Relaxed structures from a DFT study of the fcc Al(111) / 8 N atoms per nm² / fcc Al(111) junction

They can include metastable forms and reference structures, such as a clean host or a free molecule. Learned potentials proposed many of the starting structures, and made any amorphous part.

The stack (Al90N5), relaxed in r2SCAN under constraints:
95
Lattice="8.4739 0 0 -4.237 7.3387 0 0 0 35" pbc="T T F"
Al 0 1.631 6.5
Al 2.825 1.631 6.5
Al 5.649 1.631 6.5
Al -1.412 4.077 6.5
Al 1.412 4.077 6.5
Al 4.237 4.077 6.5
Al -2.825 6.523 6.5
Al 0 6.523 6.5
Al 2.825 6.523 6.5
Al 1.412 0.815 8.806
Al 4.237 0.815 8.806
Al 7.062 0.815 8.806
Al 0 3.262 8.806
Al 2.825 3.262 8.806
Al 5.649 3.262 8.806
Al -1.412 5.708 8.806
Al 1.412 5.708 8.806
Al 4.237 5.708 8.806
Al 0.005 0.006 11.092
Al 2.825 0.008 11.1
Al 5.647 0 11.089
Al -1.407 2.45 11.092
Al 4.229 2.448 11.094
Al 1.42 2.451 11.109
Al -2.822 4.896 11.093
Al 0.009 4.893 11.097
Al 2.817 4.888 11.094
Al 0.012 1.635 13.415
Al 5.643 1.629 13.376
Al -1.412 4.07 13.386
Al 4.239 4.08 13.386
Al -2.829 6.518 13.389
Al 0.007 6.525 13.403
Al 2.822 6.515 13.377
Al 2.822 1.628 13.46
Al 1.409 4.079 13.461
Al 1.392 0.755 15.733
Al 4.27 0.804 15.738
Al 7.07 0.801 15.659
Al -0.049 3.258 15.736
Al 2.89 3.291 15.73
Al 5.671 3.266 15.691
Al -1.449 5.674 15.671
Al 1.428 5.718 15.746
Al 4.266 5.703 15.695
N 1.398 0.75 17.609
N 4.265 0.802 17.613
N -0.046 3.254 17.613
N 2.888 3.284 17.607
N 1.424 5.716 17.624
Al 5.817 0.083 18.296
Al 1.434 2.438 18.378
Al 4.369 2.492 18.356
Al -2.782 4.903 18.435
Al -0.04 4.921 18.429
Al 2.943 4.961 18.362
Al -1.388 7.269 18.427
Al 7.031 2.452 18.499
Al 4.237 7.286 18.493
Al 0.02 1.622 20.801
Al 2.841 1.628 20.799
Al 5.664 1.612 20.782
Al -1.402 4.067 20.805
Al 1.434 4.069 20.807
Al 4.257 4.068 20.77
Al -2.809 6.504 20.81
Al 0.011 6.513 20.788
Al 2.833 6.516 20.788
Al 1.434 0.801 23.093
Al 4.26 0.798 23.091
Al 7.084 0.8 23.096
Al 0.025 3.246 23.095
Al 2.851 3.247 23.094
Al 5.666 3.245 23.092
Al -1.39 5.693 23.097
Al 1.433 5.693 23.095
Al 4.256 5.689 23.093
Al -1.394 2.43 25.404
Al 1.431 2.43 25.404
Al 4.256 2.43 25.404
Al -2.806 4.876 25.404
Al 0.019 4.876 25.404
Al 2.843 4.876 25.404
Al -4.218 7.323 25.404
Al -1.394 7.323 25.404
Al 1.431 7.323 25.404
Al 0.019 1.615 27.71
Al 2.843 1.615 27.71
Al 5.668 1.615 27.71
Al -1.394 4.061 27.71
Al 1.431 4.061 27.71
Al 4.256 4.061 27.71
Al -2.806 6.507 27.71
Al 0.019 6.507 27.71
Al 2.843 6.507 27.71

The stack (Al90N5), relaxed in r2SCAN under constraints:
95
Lattice="8.4739 0 0 -4.237 7.3387 0 0 0 35" pbc="T T F"
Al 0 1.631 6.5
Al 2.825 1.631 6.5
Al 5.649 1.631 6.5
Al -1.412 4.077 6.5
Al 1.412 4.077 6.5
Al 4.237 4.077 6.5
Al -2.825 6.523 6.5
Al 0 6.523 6.5
Al 2.825 6.523 6.5
Al 1.412 0.815 8.806
Al 4.237 0.815 8.806
Al 7.062 0.815 8.806
Al 0 3.262 8.806
Al 2.825 3.262 8.806
Al 5.649 3.262 8.806
Al -1.412 5.708 8.806
Al 1.412 5.708 8.806
Al 4.237 5.708 8.806
Al 0 0.008 11.099
Al 2.82 0.006 11.092
Al 5.652 0.001 11.089
Al -1.404 2.448 11.094
Al 4.232 2.45 11.092
Al 1.405 2.451 11.109
Al -2.827 4.896 11.093
Al 0.008 4.888 11.094
Al 2.816 4.893 11.097
Al 2.813 1.635 13.414
Al 5.656 1.629 13.376
Al -1.414 4.08 13.386
Al 4.237 4.07 13.386
Al -2.82 6.518 13.389
Al 0.003 6.515 13.377
Al 2.819 6.525 13.403
Al 0.003 1.628 13.46
Al 1.416 4.079 13.461
Al 1.434 0.755 15.733
Al 4.23 0.801 15.659
Al 7.03 0.804 15.738
Al -0.065 3.291 15.73
Al 2.875 3.258 15.736
Al 5.628 3.266 15.691
Al -1.44 5.703 15.696
Al 1.398 5.718 15.746
Al 4.275 5.674 15.671
N 1.427 0.751 17.609
N 7.035 0.802 17.612
N -0.063 3.285 17.607
N 2.871 3.254 17.612
N 1.401 5.716 17.624
Al 5.483 0.083 18.296
Al 1.391 2.438 18.378
Al 6.931 2.492 18.356
Al 2.865 4.921 18.428
Al 5.608 4.903 18.434
Al -0.117 4.961 18.362
Al 4.214 7.269 18.426
Al 4.268 2.452 18.498
Al -1.412 7.286 18.492
Al -0.015 1.628 20.799
Al 2.806 1.622 20.801
Al 5.636 1.612 20.782
Al -1.432 4.069 20.769
Al 1.392 4.069 20.807
Al 4.228 4.067 20.804
Al -2.839 6.505 20.809
Al -0.007 6.516 20.787
Al 2.815 6.513 20.787
Al 1.392 0.801 23.092
Al 4.216 0.8 23.095
Al 7.04 0.799 23.09
Al -0.025 3.247 23.093
Al 2.801 3.247 23.095
Al 5.633 3.246 23.091
Al -1.43 5.69 23.092
Al 1.393 5.693 23.095
Al 4.216 5.693 23.096
Al 1.395 2.43 25.404
Al 4.22 2.43 25.404
Al 7.044 2.43 25.404
Al -0.017 4.877 25.404
Al 2.807 4.877 25.404
Al 5.632 4.877 25.404
Al -1.429 7.323 25.404
Al 1.395 7.323 25.404
Al 4.22 7.323 25.404
Al -0.017 1.615 27.71
Al 2.807 1.615 27.71
Al 5.632 1.615 27.71
Al -1.429 4.061 27.71
Al 1.395 4.061 27.71
Al 4.22 4.061 27.71
Al -2.842 6.508 27.71
Al -0.017 6.508 27.71
Al 2.807 6.508 27.71

The stack (Al87N5), relaxed in r2SCAN under constraints:
92
Lattice="8.4739 0 0 -4.237 7.3387 0 0 0 35" pbc="T T F"
Al 0 1.631 6.5
Al 2.825 1.631 6.5
Al 5.649 1.631 6.5
Al -1.412 4.077 6.5
Al 1.412 4.077 6.5
Al 4.237 4.077 6.5
Al -2.825 6.523 6.5
Al 0 6.523 6.5
Al 2.825 6.523 6.5
Al 1.412 0.815 8.806
Al 4.237 0.815 8.806
Al 7.062 0.815 8.806
Al 0 3.262 8.806
Al 2.825 3.262 8.806
Al 5.649 3.262 8.806
Al -1.412 5.708 8.806
Al 1.412 5.708 8.806
Al 4.237 5.708 8.806
Al 2.828 0.027 11.09
Al 5.659 0.007 11.133
Al 8.463 0.005 11.089
Al 4.231 2.446 11.135
Al -1.415 2.47 11.13
Al 1.422 2.462 11.109
Al -2.818 4.894 11.089
Al -0.004 4.89 11.105
Al 2.818 4.918 11.108
Al 0.029 1.63 13.4
Al 5.65 1.639 13.432
Al 1.413 4.088 13.394
Al 4.234 4.119 13.4
Al -2.825 6.535 13.367
Al -0.026 6.511 13.4
Al 2.83 1.634 13.485
Al -1.42 4.083 13.484
Al 2.821 6.536 13.486
Al 2.913 0.288 15.87
Al 2.926 2.98 15.884
Al -0.294 3.308 15.883
Al -2.623 4.666 15.873
Al 1.6 5.933 15.889
Al 3.939 7.267 15.879
Al 5.645 1.629 16.173
N 1.41 4.073 16.271
N -2.825 6.521 16.29
N -0.916 1.613 16.561
N 4.703 3.293 16.565
N 0.439 7.317 16.564
Al 1.41 4.081 18.244
Al -2.824 6.513 18.246
Al -0.277 1.655 18.371
Al 4.343 3.827 18.372
Al 0.156 6.738 18.372
Al 2.552 1.646 18.49
Al -1.261 4.3 18.488
Al 2.949 6.275 18.484
Al 5.687 0.03 20.648
Al 4.229 2.399 20.647
Al 7.015 2.472 20.647
Al 0.005 0.006 20.675
Al 2.823 0 20.673
Al -2.831 4.904 20.683
Al 1.356 2.463 20.757
Al 2.834 4.843 20.76
Al 0.035 4.933 20.758
Al 1.409 0.818 23.01
Al 4.234 0.822 22.983
Al 7.056 0.827 22.986
Al -0.014 3.274 23.026
Al 2.827 3.255 23.017
Al 5.64 3.278 22.99
Al -1.422 5.719 23.013
Al 1.418 5.731 23.022
Al 4.238 5.718 23.011
Al -0.007 1.635 25.305
Al 2.818 1.635 25.305
Al 5.642 1.635 25.305
Al -1.419 4.081 25.305
Al 1.406 4.081 25.305
Al 4.23 4.081 25.305
Al -2.831 6.527 25.305
Al -0.007 6.527 25.305
Al 2.818 6.527 25.305
Al 2.818 0.004 27.611
Al 5.642 0.004 27.611
Al 8.467 0.004 27.611
Al 1.406 2.45 27.611
Al 4.23 2.45 27.611
Al 7.055 2.45 27.611
Al -0.007 4.896 27.611
Al 2.818 4.896 27.611
Al 5.642 4.896 27.611

The stack (Al90N5), relaxed in r2SCAN under constraints:
95
Lattice="8.4739 0 0 -4.237 7.3387 0 0 0 35" pbc="T T F"
Al 0 1.631 6.5
Al 2.825 1.631 6.5
Al 5.649 1.631 6.5
Al -1.412 4.077 6.5
Al 1.412 4.077 6.5
Al 4.237 4.077 6.5
Al -2.825 6.523 6.5
Al 0 6.523 6.5
Al 2.825 6.523 6.5
Al 1.412 0.815 8.806
Al 4.237 0.815 8.806
Al 7.062 0.815 8.806
Al 0 3.262 8.806
Al 2.825 3.262 8.806
Al 5.649 3.262 8.806
Al -1.412 5.708 8.806
Al 1.412 5.708 8.806
Al 4.237 5.708 8.806
Al 0.008 0 11.115
Al 2.831 0 11.118
Al 5.648 0.001 11.118
Al -1.409 2.446 11.115
Al 1.416 2.445 11.117
Al 4.24 2.447 11.121
Al -2.822 4.893 11.117
Al 0.001 4.895 11.117
Al 2.829 4.892 11.112
Al 0.001 1.624 13.408
Al 2.821 1.618 13.415
Al 5.645 1.635 13.426
Al -1.422 4.07 13.422
Al 1.409 4.079 13.398
Al 4.229 4.071 13.424
Al -2.821 6.517 13.408
Al 0.002 6.517 13.439
Al 2.817 6.518 13.403
Al 7.013 0.796 15.709
Al -0.019 3.3 15.712
Al 1.414 0.809 15.839
Al 4.345 0.756 15.849
Al 2.828 3.314 15.782
Al -1.316 5.628 15.843
Al 1.435 5.685 15.767
Al 4.18 5.668 15.779
Al 5.794 3.166 15.908
N 4.246 2.445 16.602
N 1.376 2.499 16.605
N 5.642 4.87 16.589
N -1.366 7.301 16.611
N 4.168 7.332 16.605
Al 1.375 2.494 18.484
Al 4.235 2.451 18.477
Al 0.029 4.889 18.521
Al 5.639 4.883 18.466
Al -1.375 7.307 18.488
Al 1.423 7.306 18.532
Al 4.172 7.336 18.484
Al -1.409 2.443 18.555
Al 2.766 4.919 18.557
Al 1.399 0.827 20.768
Al 4.224 0.829 20.804
Al 7.051 0.823 20.844
Al -0.007 3.274 20.841
Al 2.812 3.263 20.818
Al 5.626 3.275 20.797
Al -1.43 5.709 20.804
Al 4.235 5.721 20.818
Al 1.395 5.716 20.852
Al -0.008 1.643 23.126
Al 2.803 1.64 23.12
Al 5.628 1.65 23.127
Al -1.434 4.093 23.124
Al 1.398 4.089 23.13
Al 4.223 4.089 23.127
Al -2.838 6.541 23.12
Al -0.023 6.54 23.126
Al 2.811 6.536 23.133
Al 2.806 0.012 25.415
Al 5.631 0.012 25.415
Al 8.455 0.012 25.415
Al 1.394 2.458 25.415
Al 4.218 2.458 25.415
Al 7.043 2.458 25.415
Al -0.019 4.904 25.415
Al 2.806 4.904 25.415
Al 5.631 4.904 25.415
Al 1.394 0.827 27.722
Al 4.218 0.827 27.722
Al 7.043 0.827 27.722
Al -0.019 3.273 27.722
Al 2.806 3.273 27.722
Al 5.631 3.273 27.722
Al -1.431 5.72 27.722
Al 1.394 5.72 27.722
Al 4.218 5.72 27.722

The stack (Al90N5), relaxed in r2SCAN under constraints:
95
Lattice="8.4739 0 0 -4.237 7.3387 0 0 0 35" pbc="T T F"
Al 0 1.631 6.5
Al 2.825 1.631 6.5
Al 5.649 1.631 6.5
Al -1.412 4.077 6.5
Al 1.412 4.077 6.5
Al 4.237 4.077 6.5
Al -2.825 6.523 6.5
Al 0 6.523 6.5
Al 2.825 6.523 6.5
Al 1.412 0.815 8.806
Al 4.237 0.815 8.806
Al 7.062 0.815 8.806
Al 0 3.262 8.806
Al 2.825 3.262 8.806
Al 5.649 3.262 8.806
Al -1.412 5.708 8.806
Al 1.412 5.708 8.806
Al 4.237 5.708 8.806
Al 0.006 -0.001 11.1
Al 2.815 0 11.096
Al 5.653 0.008 11.094
Al -1.413 2.448 11.095
Al 1.408 2.447 11.095
Al 4.241 2.451 11.098
Al -2.826 4.899 11.1
Al -0.004 4.894 11.092
Al 2.831 4.898 11.094
Al -0.005 1.621 13.411
Al 2.819 1.632 13.382
Al 5.66 1.634 13.415
Al -1.426 4.079 13.411
Al 1.414 4.074 13.374
Al 4.243 4.072 13.414
Al -0.002 6.521 13.381
Al 2.826 6.53 13.415
Al -2.829 6.522 13.452
Al 1.438 0.849 15.726
Al 4.24 0.813 15.665
Al 0.049 3.279 15.67
Al 2.803 3.252 15.689
Al -1.359 5.698 15.726
Al 1.402 5.68 15.682
Al 4.183 5.667 15.741
Al 7.04 0.813 15.759
Al 5.643 3.232 15.762
N 7.033 0.811 17.638
N 1.453 0.857 17.606
N 5.643 3.224 17.642
N -1.341 5.703 17.605
N 4.183 5.664 17.622
Al 2.974 0.074 18.333
Al 1.47 2.573 18.287
Al 0.14 4.875 18.34
Al -2.805 4.894 18.403
Al -4.217 7.336 18.403
Al 4.22 2.426 18.508
Al -1.351 2.468 18.453
Al 2.769 4.849 18.473
Al 1.395 7.324 18.516
Al 0.029 1.639 20.792
Al 2.834 1.62 20.799
Al 5.662 1.622 20.838
Al -1.379 4.078 20.792
Al 1.42 4.066 20.82
Al 4.243 4.069 20.818
Al -2.81 6.52 20.79
Al 0.011 6.512 20.803
Al 2.833 6.509 20.819
Al 1.433 0.802 23.098
Al 4.252 0.799 23.107
Al 7.089 0.805 23.107
Al 2.842 3.245 23.113
Al 0.021 3.251 23.113
Al 5.676 3.258 23.111
Al -1.395 5.695 23.098
Al 1.43 5.694 23.112
Al 4.262 5.699 23.108
Al -1.391 2.437 25.418
Al 1.434 2.437 25.418
Al 4.258 2.437 25.418
Al -2.803 4.883 25.418
Al 0.021 4.883 25.418
Al 2.846 4.883 25.418
Al -4.216 7.329 25.418
Al -1.391 7.329 25.418
Al 1.434 7.329 25.418
Al 0.021 1.621 27.725
Al 2.846 1.621 27.725
Al 5.671 1.621 27.725
Al -1.391 4.068 27.725
Al 1.434 4.068 27.725
Al 4.258 4.068 27.725
Al -2.803 6.514 27.725
Al 0.021 6.514 27.725
Al 2.846 6.514 27.725

The stack (Al90N5), relaxed in r2SCAN under constraints:
95
Lattice="8.4739 0 0 -4.237 7.3387 0 0 0 35" pbc="T T F"
Al 0 1.631 6.5
Al 2.825 1.631 6.5
Al 5.649 1.631 6.5
Al -1.412 4.077 6.5
Al 1.412 4.077 6.5
Al 4.237 4.077 6.5
Al -2.825 6.523 6.5
Al 0 6.523 6.5
Al 2.825 6.523 6.5
Al 1.412 0.815 8.806
Al 4.237 0.815 8.806
Al 7.062 0.815 8.806
Al 0 3.262 8.806
Al 2.825 3.262 8.806
Al 5.649 3.262 8.806
Al -1.412 5.708 8.806
Al 1.412 5.708 8.806
Al 4.237 5.708 8.806
Al 0.002 0.006 11.101
Al 2.821 0.004 11.094
Al -1.401 2.445 11.093
Al 1.408 2.448 11.111
Al 4.232 2.449 11.094
Al -2.826 4.894 11.094
Al 0.01 4.885 11.092
Al 2.819 4.89 11.1
Al 1.418 7.336 11.085
Al 2.819 1.63 13.414
Al 5.663 1.622 13.371
Al -1.406 4.072 13.381
Al 4.241 4.065 13.388
Al -2.815 6.516 13.389
Al 0.01 6.511 13.372
Al 2.822 6.523 13.411
Al 0.002 1.625 13.468
Al 1.418 4.077 13.47
Al 1.444 0.752 15.729
Al 4.257 0.786 15.655
Al 2.885 3.249 15.732
Al 5.65 3.245 15.68
Al -0.059 3.283 15.748
Al -1.411 5.694 15.679
Al 4.285 5.668 15.67
Al 7.028 0.796 15.765
Al 1.401 5.722 15.768
N 1.46 0.736 17.607
N 7.038 0.789 17.644
N 2.906 3.235 17.61
N -0.052 3.275 17.628
N 1.41 5.715 17.649
Al 2.977 1.524 18.346
Al -2.76 6.367 18.32
Al 0.027 1.601 18.407
Al 1.439 4.043 18.409
Al 4.38 4.061 18.366
Al 5.64 1.614 18.531
Al -1.46 4.088 18.496
Al -0.01 6.511 18.527
Al 2.891 6.47 18.461
Al -1.398 2.426 20.832
Al 1.433 2.416 20.793
Al 4.254 2.424 20.818
Al -2.811 4.871 20.841
Al 0.012 4.867 20.831
Al 2.863 4.858 20.801
Al -4.203 7.299 20.801
Al -1.398 7.318 20.814
Al 1.431 7.314 20.849
Al 1.437 0.798 23.109
Al 4.257 0.798 23.121
Al 7.094 0.793 23.119
Al 0.031 3.237 23.12
Al 2.846 3.241 23.108
Al 5.673 3.242 23.125
Al -1.39 5.692 23.127
Al 1.445 5.679 23.123
Al 4.262 5.686 23.124
Al 0.026 1.607 25.431
Al 2.85 1.607 25.431
Al 5.675 1.607 25.431
Al -1.387 4.053 25.431
Al 1.438 4.053 25.431
Al 4.263 4.053 25.431
Al -2.799 6.499 25.431
Al 0.026 6.499 25.431
Al 2.85 6.499 25.431
Al -1.387 2.422 27.737
Al 1.438 2.422 27.737
Al 4.263 2.422 27.737
Al -2.799 4.868 27.737
Al 0.026 4.868 27.737
Al 2.85 4.868 27.737
Al -4.211 7.314 27.737
Al -1.387 7.314 27.737
Al 1.438 7.314 27.737

The stack (Al90N5), relaxed in r2SCAN under constraints:
95
Lattice="8.4739 0 0 -4.237 7.3387 0 0 0 35" pbc="T T F"
Al 0 1.631 6.5
Al 2.825 1.631 6.5
Al 5.649 1.631 6.5
Al -1.412 4.077 6.5
Al 1.412 4.077 6.5
Al 4.237 4.077 6.5
Al -2.825 6.523 6.5
Al 0 6.523 6.5
Al 2.825 6.523 6.5
Al 1.412 0.815 8.806
Al 4.237 0.815 8.806
Al 7.062 0.815 8.806
Al 0 3.262 8.806
Al 2.825 3.262 8.806
Al 5.649 3.262 8.806
Al -1.412 5.708 8.806
Al 1.412 5.708 8.806
Al 4.237 5.708 8.806
Al -0.003 0.005 11.119
Al 2.828 0.005 11.119
Al 5.649 0.004 11.128
Al 1.412 2.44 11.12
Al 4.239 2.447 11.116
Al 7.06 2.447 11.116
Al -2.825 4.896 11.116
Al 0 4.893 11.116
Al 2.825 4.893 11.116
Al -0.012 1.622 13.437
Al 2.836 1.622 13.437
Al 5.649 1.631 13.428
Al -1.409 4.068 13.42
Al 1.412 4.058 13.395
Al 4.233 4.068 13.42
Al -2.825 6.513 13.408
Al 0 6.509 13.417
Al 2.825 6.509 13.417
Al 1.412 5.659 15.728
Al 1.412 0.806 15.824
Al 4.253 0.87 15.808
Al 7.046 0.87 15.808
Al 5.649 3.155 15.848
Al -0.027 3.322 15.785
Al 2.852 3.322 15.785
Al -1.356 5.637 15.802
Al 4.181 5.637 15.802
N 1.412 2.484 16.603
N 5.649 4.829 16.603
N -1.381 7.309 16.602
N 1.412 7.292 16.599
N 4.206 7.309 16.602
Al 1.412 2.445 18.48
Al 4.26 2.444 18.53
Al 7.039 2.444 18.53
Al 0.017 4.824 18.529
Al 2.808 4.824 18.529
Al 5.649 4.833 18.479
Al -1.375 7.306 18.48
Al 1.412 7.303 18.469
Al 4.2 7.306 18.48
Al 0.01 1.579 20.8
Al 2.815 1.579 20.8
Al 5.649 1.576 20.824
Al -1.418 4.034 20.831
Al 1.412 4.021 20.819
Al 4.243 4.034 20.831
Al -2.824 6.467 20.758
Al 0.008 6.479 20.8
Al 2.817 6.479 20.8
Al 1.413 0.768 23.118
Al 4.236 0.766 23.122
Al 7.063 0.766 23.122
Al 0.003 3.212 23.121
Al 2.822 3.212 23.121
Al 5.649 3.215 23.124
Al -1.419 5.668 23.115
Al 1.412 5.663 23.12
Al 4.244 5.668 23.115
Al 1.413 2.404 25.412
Al 4.237 2.404 25.412
Al 7.062 2.404 25.412
Al 0 4.85 25.412
Al 2.825 4.85 25.412
Al 5.649 4.85 25.412
Al -1.412 7.296 25.412
Al 1.413 7.296 25.412
Al 4.237 7.296 25.412
Al 0 1.588 27.718
Al 2.825 1.588 27.718
Al 5.649 1.588 27.718
Al -1.412 4.035 27.718
Al 1.413 4.035 27.718
Al 4.237 4.035 27.718
Al -2.824 6.481 27.718
Al 0 6.481 27.718
Al 2.825 6.481 27.718

The stack (Al90N5), relaxed in r2SCAN under constraints:
95
Lattice="8.4739 0 0 -4.237 7.3387 0 0 0 35" pbc="T T F"
Al 0 1.631 6.5
Al 2.825 1.631 6.5
Al 5.649 1.631 6.5
Al -1.412 4.077 6.5
Al 1.412 4.077 6.5
Al 4.237 4.077 6.5
Al -2.825 6.523 6.5
Al 0 6.523 6.5
Al 2.825 6.523 6.5
Al 1.412 0.815 8.806
Al 4.237 0.815 8.806
Al 7.062 0.815 8.806
Al 0 3.262 8.806
Al 2.825 3.262 8.806
Al 5.649 3.262 8.806
Al -1.412 5.708 8.806
Al 1.412 5.708 8.806
Al 4.237 5.708 8.806
Al 0 0.004 11.13
Al 2.822 0.004 11.121
Al 5.652 0.004 11.121
Al -1.41 2.447 11.117
Al 1.41 2.447 11.117
Al 4.237 2.439 11.12
Al -2.824 4.893 11.114
Al 0 4.898 11.116
Al 2.824 4.893 11.114
Al 0 1.629 13.428
Al 2.813 1.619 13.438
Al 5.661 1.619 13.438
Al -1.415 4.068 13.418
Al 1.415 4.068 13.418
Al 4.237 4.055 13.39
Al -2.824 6.508 13.418
Al 0 6.511 13.415
Al 2.824 6.508 13.418
Al 4.237 5.662 15.71
Al 4.237 0.804 15.83
Al 1.395 0.866 15.813
Al 7.079 0.866 15.813
Al 0 3.154 15.843
Al 2.802 3.323 15.778
Al 5.673 3.323 15.778
Al -1.465 5.636 15.804
Al 1.466 5.636 15.804
N 4.237 2.484 16.606
N 0 4.823 16.613
N -1.443 7.307 16.61
N 1.444 7.307 16.61
N 4.237 7.284 16.606
Al -1.394 2.456 18.534
Al 1.394 2.456 18.534
Al 4.237 2.462 18.484
Al 0 4.848 18.49
Al -1.448 7.313 18.487
Al 1.449 7.313 18.487
Al 4.237 7.284 18.476
Al 2.845 4.836 18.554
Al 5.629 4.836 18.554
Al 1.404 0.802 20.805
Al 4.237 0.817 20.762
Al 7.07 0.802 20.805
Al 2.832 3.246 20.844
Al 5.643 3.246 20.844
Al 0 3.26 20.828
Al -1.402 5.702 20.816
Al 1.403 5.702 20.816
Al 4.237 5.706 20.847
Al 0 1.619 23.128
Al 2.831 1.615 23.128
Al 5.643 1.615 23.127
Al -1.409 4.07 23.132
Al 1.41 4.07 23.132
Al 4.237 4.067 23.135
Al -2.822 6.519 23.135
Al 0 6.517 23.127
Al 2.823 6.519 23.135
Al 1.413 2.436 25.423
Al 4.237 2.436 25.423
Al 7.062 2.436 25.423
Al 0 4.882 25.423
Al 2.825 4.882 25.423
Al 5.649 4.882 25.423
Al -1.412 7.328 25.423
Al 1.413 7.328 25.423
Al 4.237 7.328 25.423
Al 1.413 0.805 27.729
Al 4.237 0.805 27.729
Al 7.062 0.805 27.729
Al 0 3.251 27.729
Al 2.825 3.251 27.729
Al 5.649 3.251 27.729
Al -1.412 5.698 27.729
Al 1.413 5.698 27.729
Al 4.237 5.698 27.729

The stack (Al89N5), relaxed in r2SCAN under constraints:
94
Lattice="8.4739 0 0 -4.237 7.3387 0 0 0 35" pbc="T T F"
Al 0 1.631 6.5
Al 2.825 1.631 6.5
Al 5.649 1.631 6.5
Al -1.412 4.077 6.5
Al 1.412 4.077 6.5
Al 4.237 4.077 6.5
Al -2.825 6.523 6.5
Al 0 6.523 6.5
Al 2.825 6.523 6.5
Al 1.412 0.815 8.806
Al 4.237 0.815 8.806
Al 7.062 0.815 8.806
Al 0 3.262 8.806
Al 2.825 3.262 8.806
Al 5.649 3.262 8.806
Al -1.412 5.708 8.806
Al 1.412 5.708 8.806
Al 4.237 5.708 8.806
Al 2.821 0.009 11.119
Al 4.218 2.446 11.087
Al -1.414 2.465 11.094
Al 1.414 2.452 11.097
Al -2.821 4.899 11.098
Al -0.006 4.9 11.12
Al 2.809 4.886 11.089
Al -4.233 7.338 11.094
Al 1.393 7.334 11.098
Al 5.629 1.632 13.34
Al 2.819 6.502 13.342
Al -0.006 1.623 13.354
Al 4.232 4.076 13.389
Al 2.805 1.609 13.451
Al -1.426 4.09 13.453
Al 1.382 4.074 13.459
Al -2.82 6.5 13.454
Al -0.033 6.501 13.507
Al 7.043 0.795 15.619
Al 1.335 0.76 15.68
Al 4.302 0.847 15.693
Al -0.078 3.215 15.683
Al 2.857 3.271 15.696
Al 5.662 3.291 15.699
Al 1.475 5.733 15.701
Al 4.287 5.686 15.696
N 1.333 0.701 17.55
N 4.162 0.739 17.549
N -0.132 3.245 17.553
N 2.822 3.257 17.569
N 1.313 5.675 17.559
Al 5.726 0.042 18.243
Al 1.352 2.403 18.311
Al 4.288 2.432 18.316
Al 2.843 4.935 18.324
Al 6.952 2.418 18.447
Al -0.114 4.88 18.435
Al -1.475 7.242 18.432
Al 4.154 7.255 18.44
Al 5.609 4.869 18.454
Al -0.076 1.583 20.749
Al 5.573 1.572 20.747
Al 4.165 4.032 20.739
Al 2.749 1.59 20.755
Al -1.494 4.018 20.789
Al 1.344 4.029 20.762
Al -2.912 6.475 20.797
Al -0.078 6.477 20.779
Al 2.739 6.479 20.751
Al 1.337 0.769 23.066
Al 4.163 0.764 23.063
Al 6.986 0.763 23.066
Al -0.067 3.203 23.068
Al 2.753 3.207 23.066
Al 5.566 3.205 23.063
Al -1.486 5.653 23.083
Al 1.34 5.654 23.065
Al 4.155 5.651 23.07
Al 1.33 2.39 25.383
Al 4.155 2.39 25.383
Al 6.979 2.39 25.383
Al -0.082 4.837 25.383
Al 2.742 4.837 25.383
Al 5.567 4.837 25.383
Al -1.495 7.283 25.383
Al 1.33 7.283 25.383
Al 4.155 7.283 25.383
Al -0.082 1.575 27.689
Al 2.742 1.575 27.689
Al 5.567 1.575 27.689
Al -1.495 4.021 27.689
Al 1.33 4.021 27.689
Al 4.155 4.021 27.689
Al -2.907 6.468 27.689
Al -0.082 6.468 27.689
Al 2.742 6.468 27.689

The stack (Al90N5), relaxed in r2SCAN under constraints:
95
Lattice="8.4739 0 0 -4.237 7.3387 0 0 0 35" pbc="T T F"
Al 0 1.631 6.5
Al 2.825 1.631 6.5
Al 5.649 1.631 6.5
Al -1.412 4.077 6.5
Al 1.412 4.077 6.5
Al 4.237 4.077 6.5
Al -2.825 6.523 6.5
Al 0 6.523 6.5
Al 2.825 6.523 6.5
Al 1.412 0.815 8.806
Al 4.237 0.815 8.806
Al 7.062 0.815 8.806
Al 0 3.262 8.806
Al 2.825 3.262 8.806
Al 5.649 3.262 8.806
Al -1.412 5.708 8.806
Al 1.412 5.708 8.806
Al 4.237 5.708 8.806
Al 2.826 0.003 11.123
Al 1.413 2.448 11.106
Al 4.236 2.443 11.126
Al 7.058 2.443 11.123
Al -0.005 4.892 11.113
Al 2.832 4.889 11.114
Al 5.65 4.888 11.109
Al 1.408 7.337 11.11
Al 4.236 7.336 11.114
Al -0.005 1.627 13.396
Al 2.819 1.632 13.423
Al 5.64 1.609 13.431
Al -1.414 4.067 13.414
Al 1.41 4.066 13.412
Al 4.255 4.063 13.421
Al -2.819 6.512 13.405
Al 0 6.511 13.419
Al 2.82 6.507 13.394
Al 1.421 0.82 15.745
Al 7.027 0.799 15.762
Al 2.716 3.193 15.846
Al 0.034 3.284 15.763
Al 5.654 3.355 15.837
Al -1.392 5.634 15.808
Al 1.352 5.691 15.763
Al 4.259 5.669 15.752
Al 4.337 0.735 15.853
N 4.233 2.433 16.6
N -1.392 2.455 16.606
N 2.799 4.886 16.593
N -1.407 7.305 16.606
N 4.233 7.323 16.583
Al -1.403 2.448 18.483
Al 4.237 2.438 18.483
Al -0.006 4.882 18.512
Al 2.807 4.882 18.473
Al -1.407 7.316 18.483
Al 4.234 7.323 18.466
Al 1.393 2.468 18.59
Al -2.783 4.877 18.579
Al 1.392 7.293 18.586
Al -0.018 1.602 20.819
Al 2.837 1.6 20.826
Al 5.653 1.622 20.827
Al -1.405 4.05 20.84
Al 1.416 4.069 20.847
Al 4.223 4.051 20.824
Al -2.824 6.519 20.817
Al -0.011 6.498 20.846
Al 2.84 6.488 20.815
Al 1.414 0.794 23.135
Al 4.236 0.792 23.139
Al 7.061 0.792 23.139
Al 0.001 3.234 23.139
Al 2.825 3.237 23.14
Al 5.649 3.241 23.138
Al -1.417 5.684 23.139
Al 1.415 5.689 23.138
Al 4.237 5.684 23.137
Al 1.413 2.427 25.429
Al 4.238 2.427 25.429
Al 7.062 2.427 25.429
Al 0.001 4.873 25.429
Al 2.825 4.873 25.429
Al 5.65 4.873 25.429
Al -1.412 7.32 25.429
Al 1.413 7.32 25.429
Al 4.238 7.32 25.429
Al 0.001 1.612 27.735
Al 2.825 1.612 27.735
Al 5.65 1.612 27.735
Al -1.412 4.058 27.735
Al 1.413 4.058 27.735
Al 4.238 4.058 27.735
Al -2.824 6.504 27.735
Al 0.001 6.504 27.735
Al 2.825 6.504 27.735
